Relaxed surfaces of SnWO4 (P213)

Miller indices refer to the conventional cell with roughly a = 7.6 Å. A slab's termination, or an adsorbate's site, needn't be the most stable one. Unless it was free, the lattice is the bulk crystal's, which may come from another functional.

A (201) slab (48 O, 12 Sn and 12 W atoms), relaxed in r2SCAN with the first 30 atoms held:
72
Lattice="7.3613 0 0 0 16.4605 0 0 0 25.6344" pbc="T T F"
O 6.367 14.811 10.761
Sn 4.878 11.562 10.883
O 3.315 1.629 10.959
O 6.996 11.54 11.383
Sn 1.197 1.606 11.459
O 2.687 14.818 11.581
O 5.9 2.639 11.68
Sn 6.164 5.473 11.954
W 1.204 10.984 12.025
O 4.046 5.087 12.272
W 6.157 14.845 12.533
O 1.654 3.41 12.588
O 1.461 6.27 12.648
O 4.675 10.206 12.574
O 5.707 7.459 12.72
O 2.027 12.293 12.915
O 5.142 13.482 12.987
O 5.335 16.343 13.047
W 2.477 4.908 13.102
O 0.994 9.546 13.061
O 0.365 14.665 13.362
W 4.885 8.769 13.61
Sn 2.484 14.279 13.68
O 2.22 0.653 13.954
O 6.367 4.935 14.053
Sn 4.878 1.686 14.176
O 3.315 8.213 14.251
O 6.996 1.663 14.675
Sn 1.197 8.19 14.751
O 2.687 4.941 14.873
O 2.245 4.067 7.479
O 6.617 8.397 7.643
Sn 4.886 5.278 7.884
O 6.98 5.002 8.178
Sn 6.167 15.475 8.7
W 1.212 4.458 8.802
O 4.066 15.177 8.991
O 1.706 13.493 9.227
W 6.161 8.274 9.285
O 5.719 1.004 9.379
O 4.634 3.761 9.371
O 5.054 6.833 9.415
O 1.317 16.275 9.477
O 2.023 5.789 9.725
O 1.002 3.023 9.838
O 5.3 9.76 9.786
W 2.454 14.939 9.794
W 4.863 2.252 10.32
O 0.269 8.004 10.309
O 2.252 10.483 10.725
Sn 2.246 7.583 10.834
Sn 5.926 12.17 14.801
O 5.933 9.269 14.91
W 1.182 1.04 15.314
O 3.95 11.749 15.326
O 4.682 0.269 15.797
W 6.135 4.813 15.84
O 1.619 9.992 15.848
O 5.704 13.963 15.91
O 4.998 3.477 16.157
O 1.374 12.919 16.22
O 2.038 2.288 16.255
W 2.48 11.478 16.35
O 0.954 15.992 16.263
O 5.386 6.26 16.407
O 0.385 4.576 16.644
W 4.893 15.294 16.832
Sn 2.486 4.277 16.934
O 3.299 14.75 17.456
Sn 1.205 14.475 17.75
O 2.936 11.356 17.992
O 5.926 15.686 18.155

A (201) slab with OH added as an adsorbate (1 H, 49 O, 12 Sn and 12 W atoms, net moment 1 μB), relaxed in r2SCAN with the first 36 atoms held:
74
Lattice="7.3613 0 0 0 16.4605 0 0 0 25.6344" pbc="T T F"
O 2.245 4.067 6.229
O 6.617 8.397 6.393
Sn 4.886 5.278 6.634
O 6.98 5.002 6.928
Sn 6.167 15.475 7.45
W 1.212 4.458 7.552
O 4.066 15.177 7.741
W 6.161 8.274 8.035
O 1.706 13.493 7.977
O 5.719 1.004 8.129
O 4.634 3.761 8.121
O 5.054 6.833 8.165
O 1.317 16.275 8.227
O 2.023 5.789 8.475
O 5.3 9.76 8.536
W 2.454 14.939 8.544
O 1.002 3.023 8.588
W 4.863 2.252 9.07
O 0.269 8.004 9.059
O 2.252 10.483 9.475
O 6.367 14.811 9.511
Sn 2.246 7.583 9.584
Sn 4.878 11.562 9.633
O 3.315 1.629 9.709
O 6.996 11.54 10.133
Sn 1.197 1.606 10.209
O 2.687 14.818 10.331
O 5.9 2.639 10.43
Sn 6.164 5.473 10.704
W 1.204 10.984 10.775
O 4.046 5.087 11.022
O 1.654 3.41 11.338
O 4.675 10.206 11.324
W 6.157 14.845 11.283
O 1.461 6.27 11.398
O 5.707 7.459 11.47
O 1.98 12.282 11.73
O 5.23 13.403 11.714
O 0.974 9.496 11.77
O 5.274 16.308 11.821
W 2.485 4.885 11.855
O 0.384 14.758 12.081
Sn 2.514 14.321 12.342
W 4.991 8.828 12.421
O 6.383 4.761 12.686
O 2.389 0.802 12.834
Sn 4.971 1.613 13.019
O 3.372 8.437 13.036
O 7.085 1.443 13.596
O 2.675 4.958 13.612
Sn 1.228 8.393 13.567
O 6.044 9.681 13.619
Sn 6.006 11.919 14.065
W 1.359 1.132 14.215
O 5.596 7.037 14.211
O 3.973 11.729 14.187
W 6.132 5.368 14.37
O 1.484 10.243 14.546
O 5.746 13.977 14.464
O 4.705 0.266 14.679
O 1.506 13.174 15.017
O 1.999 2.571 15.073
O 4.89 4.398 15.168
O 0.335 5.228 15.242
W 2.448 11.631 15.155
O 1.369 16.145 15.265
W 5.078 15.224 15.58
Sn 2.437 4.575 15.703
O 6.469 11.63 15.968
H 6.489 10.69 16.179
O 3.597 14.632 16.378
Sn 1.422 14.563 16.697
O 2.808 11.4 16.808
O 6.292 15.547 16.778

A (201) slab with OH added as an adsorbate (1 H, 49 O, 12 Sn and 12 W atoms, net moment 1 μB), relaxed in r2SCAN with the first 36 atoms held:
74
Lattice="7.3613 0 0 0 16.4605 0 0 0 25.6344" pbc="T T F"
O 2.245 4.067 6.229
O 6.617 8.397 6.393
Sn 4.886 5.278 6.634
O 6.98 5.002 6.928
Sn 6.167 15.475 7.45
W 1.212 4.458 7.552
O 4.066 15.177 7.741
W 6.161 8.274 8.035
O 1.706 13.493 7.977
O 5.719 1.004 8.129
O 4.634 3.761 8.121
O 5.054 6.833 8.165
O 1.317 16.275 8.227
O 2.023 5.789 8.475
O 5.3 9.76 8.536
W 2.454 14.939 8.544
O 1.002 3.023 8.588
W 4.863 2.252 9.07
O 0.269 8.004 9.059
O 2.252 10.483 9.475
O 6.367 14.811 9.511
Sn 2.246 7.583 9.584
Sn 4.878 11.562 9.633
O 3.315 1.629 9.709
O 6.996 11.54 10.133
Sn 1.197 1.606 10.209
O 2.687 14.818 10.331
O 5.9 2.639 10.43
Sn 6.164 5.473 10.704
W 1.204 10.984 10.775
O 4.046 5.087 11.022
O 1.654 3.41 11.338
O 4.675 10.206 11.324
W 6.157 14.845 11.283
O 1.461 6.27 11.398
O 5.707 7.459 11.47
O 2.057 12.29 11.654
O 5.05 13.549 11.731
O 1.013 9.511 11.791
O 5.444 16.363 11.836
W 2.483 4.882 11.863
O 0.35 14.544 12.151
Sn 2.412 14.262 12.322
W 4.982 8.812 12.403
O 6.533 4.894 12.705
Sn 4.996 1.861 12.995
O 3.408 8.331 13.095
O 2.139 16.439 13.136
O 7.159 1.651 13.329
O 2.696 4.828 13.628
O 6.124 9.303 13.636
Sn 1.237 8.493 13.655
O 2.076 13.289 14.247
W 1.065 0.831 14.269
O 1.78 10.384 14.448
Sn 6.13 12.56 14.412
W 6.262 4.861 14.491
O 4.979 14.33 14.611
O 4.849 0.749 14.775
O 5.124 3.516 14.777
O 5.5 6.318 15.001
O 1.996 2.119 15.084
O 4.361 11.651 15.177
W 2.574 11.825 15.16
O 0.459 4.602 15.38
O 0.238 16.151 15.371
Sn 2.509 4.149 15.661
W 4.569 15.708 15.688
O 2.886 15.647 16.116
O 6.951 13.247 16.331
H 0.286 12.616 16.611
O 1.98 12.018 16.777
Sn 0.268 15.063 17.243
O 5.562 15.638 17.182

A (201) slab (48 O, 12 Sn and 12 W atoms), relaxed in r2SCAN with the first 36 atoms held:
72
Lattice="7.3613 0 0 0 16.4605 0 0 0 25.6344" pbc="T T F"
O 2.245 4.067 6.229
O 6.617 8.397 6.393
Sn 4.886 5.278 6.634
O 6.98 5.002 6.928
Sn 6.167 15.475 7.45
W 1.212 4.458 7.552
O 4.066 15.177 7.741
W 6.161 8.274 8.035
O 1.706 13.493 7.977
O 5.719 1.004 8.129
O 4.634 3.761 8.121
O 5.054 6.833 8.165
O 1.317 16.275 8.227
O 2.023 5.789 8.475
O 5.3 9.76 8.536
W 2.454 14.939 8.544
O 1.002 3.023 8.588
W 4.863 2.252 9.07
O 0.269 8.004 9.059
O 2.252 10.483 9.475
O 6.367 14.811 9.511
Sn 2.246 7.583 9.584
Sn 4.878 11.562 9.633
O 3.315 1.629 9.709
O 6.996 11.54 10.133
Sn 1.197 1.606 10.209
O 2.687 14.818 10.331
O 5.9 2.639 10.43
Sn 6.164 5.473 10.704
W 1.204 10.984 10.775
O 4.046 5.087 11.022
O 1.654 3.41 11.338
O 4.675 10.206 11.324
W 6.157 14.845 11.283
O 1.461 6.27 11.398
O 5.707 7.459 11.47
O 1.978 12.304 11.699
O 0.974 9.522 11.803
O 5.23 13.394 11.844
O 5.305 16.286 11.803
W 2.486 4.883 11.859
O 0.359 14.754 12.117
Sn 2.504 14.345 12.349
W 4.904 8.777 12.382
O 2.192 0.594 12.715
O 6.461 4.857 12.712
O 3.308 8.276 13.01
Sn 4.881 1.787 13.101
O 7.004 1.574 13.543
O 2.702 4.888 13.622
Sn 1.15 8.349 13.584
Sn 5.975 12.251 13.626
O 5.975 9.267 13.674
W 1.232 1.014 14.118
O 3.986 11.834 14.134
W 6.197 4.82 14.5
O 1.604 10.142 14.608
O 4.604 0.344 14.653
O 5.721 14.068 14.709
O 5.096 3.449 14.836
O 2.092 2.326 14.975
O 5.391 6.26 14.992
O 1.446 13.031 15.127
O 1.085 16.009 15.136
W 2.528 11.573 15.168
O 0.416 4.649 15.367
Sn 2.494 4.305 15.676
W 4.932 15.372 15.674
O 3.399 14.783 16.397
Sn 1.293 14.537 16.663
O 3.008 11.353 16.794
O 6.029 15.798 16.935

A (201) slab (48 O, 12 Sn and 12 W atoms), relaxed in HSE06+D4 with the first 36 atoms held:
72
Lattice="7.3613 0 0 0 16.4605 0 0 0 25.6344" pbc="T T F"
O 2.245 4.067 6.229
O 6.617 8.397 6.393
Sn 4.886 5.278 6.634
O 6.98 5.002 6.928
Sn 6.167 15.475 7.45
W 1.212 4.458 7.552
O 4.066 15.177 7.741
W 6.161 8.274 8.035
O 1.706 13.493 7.977
O 5.719 1.004 8.129
O 4.634 3.761 8.121
O 5.054 6.833 8.165
O 1.317 16.275 8.227
O 2.023 5.789 8.475
O 5.3 9.76 8.536
W 2.454 14.939 8.544
O 1.002 3.023 8.588
W 4.863 2.252 9.07
O 0.269 8.004 9.059
O 2.252 10.483 9.475
O 6.367 14.811 9.511
Sn 2.246 7.583 9.584
Sn 4.878 11.562 9.633
O 3.315 1.629 9.709
O 6.996 11.54 10.133
Sn 1.197 1.606 10.209
O 2.687 14.818 10.331
O 5.9 2.639 10.43
Sn 6.164 5.473 10.704
W 1.204 10.984 10.775
O 4.046 5.087 11.022
O 1.654 3.41 11.338
O 4.675 10.206 11.324
W 6.157 14.845 11.283
O 1.461 6.27 11.398
O 5.707 7.459 11.47
O 1.967 12.296 11.7
W 2.483 4.882 11.842
O 0.971 9.535 11.8
O 5.303 16.28 11.782
O 5.241 13.407 11.855
O 0.353 14.77 12.107
Sn 2.5 14.335 12.341
W 4.897 8.774 12.366
O 2.219 0.644 12.696
O 6.456 4.868 12.708
Sn 4.889 1.779 13.044
O 3.303 8.259 12.964
O 7.015 1.576 13.459
O 2.691 4.879 13.594
Sn 1.184 8.328 13.564
Sn 5.978 12.249 13.637
O 5.922 9.272 13.673
W 1.222 1.03 14.07
O 3.981 11.844 14.109
W 6.182 4.835 14.485
O 4.632 0.329 14.596
O 1.638 10.126 14.589
O 5.715 14.061 14.728
O 5.131 3.442 14.816
O 2.032 2.333 14.97
O 5.339 6.248 14.964
W 2.534 11.569 15.135
O 1.449 13.014 15.07
O 1.058 16.015 15.056
O 0.4 4.711 15.352
W 4.922 15.385 15.647
Sn 2.458 4.315 15.661
O 3.372 14.828 16.341
Sn 1.27 14.551 16.584
O 3.015 11.376 16.756
O 5.993 15.827 16.914

A (201) slab with OH added as an adsorbate (1 H, 49 O, 12 Sn and 12 W atoms, net moment 1 μB), relaxed in HSE06+D4 with the first 36 atoms held:
74
Lattice="7.3613 0 0 0 16.4605 0 0 0 25.6344" pbc="T T F"
O 2.245 4.067 6.229
O 6.617 8.397 6.393
Sn 4.886 5.278 6.634
O 6.98 5.002 6.928
Sn 6.167 15.475 7.45
W 1.212 4.458 7.552
O 4.066 15.177 7.741
W 6.161 8.274 8.035
O 1.706 13.493 7.977
O 5.719 1.004 8.129
O 4.634 3.761 8.121
O 5.054 6.833 8.165
O 1.317 16.275 8.227
O 2.023 5.789 8.475
O 5.3 9.76 8.536
W 2.454 14.939 8.544
O 1.002 3.023 8.588
W 4.863 2.252 9.07
O 0.269 8.004 9.059
O 2.252 10.483 9.475
O 6.367 14.811 9.511
Sn 2.246 7.583 9.584
Sn 4.878 11.562 9.633
O 3.315 1.629 9.709
O 6.996 11.54 10.133
Sn 1.197 1.606 10.209
O 2.687 14.818 10.331
O 5.9 2.639 10.43
Sn 6.164 5.473 10.704
W 1.204 10.984 10.775
O 4.046 5.087 11.022
O 1.654 3.41 11.338
O 4.675 10.206 11.324
W 6.157 14.845 11.283
O 1.461 6.27 11.398
O 5.707 7.459 11.47
O 2.045 12.298 11.635
O 5.06 13.556 11.726
W 2.482 4.882 11.846
O 1.01 9.535 11.803
O 5.434 16.352 11.814
O 0.346 14.555 12.152
Sn 2.398 14.261 12.303
W 4.97 8.806 12.385
O 6.516 4.909 12.704
Sn 4.974 1.84 12.972
O 3.393 8.294 13.038
O 2.16 0.028 13.056
O 7.144 1.64 13.266
O 2.701 4.835 13.598
Sn 1.294 8.476 13.647
O 6.06 9.302 13.639
W 1.077 0.858 14.182
O 2.129 13.261 14.212
O 1.873 10.368 14.43
Sn 6.226 12.527 14.359
W 6.251 4.866 14.482
O 5.106 14.323 14.562
O 4.845 0.713 14.743
O 5.162 3.499 14.77
O 1.986 2.145 15.004
O 5.454 6.292 14.997
O 4.432 11.661 15.115
W 2.655 11.814 15.124
O 0.334 16.156 15.299
O 0.457 4.65 15.357
Sn 2.491 4.166 15.64
W 4.651 15.664 15.651
O 2.994 15.512 16.116
O 7.063 13.223 16.274
H 0.389 12.595 16.573
O 2.084 11.999 16.74
O 5.675 15.629 17.115
Sn 0.388 15.046 17.165
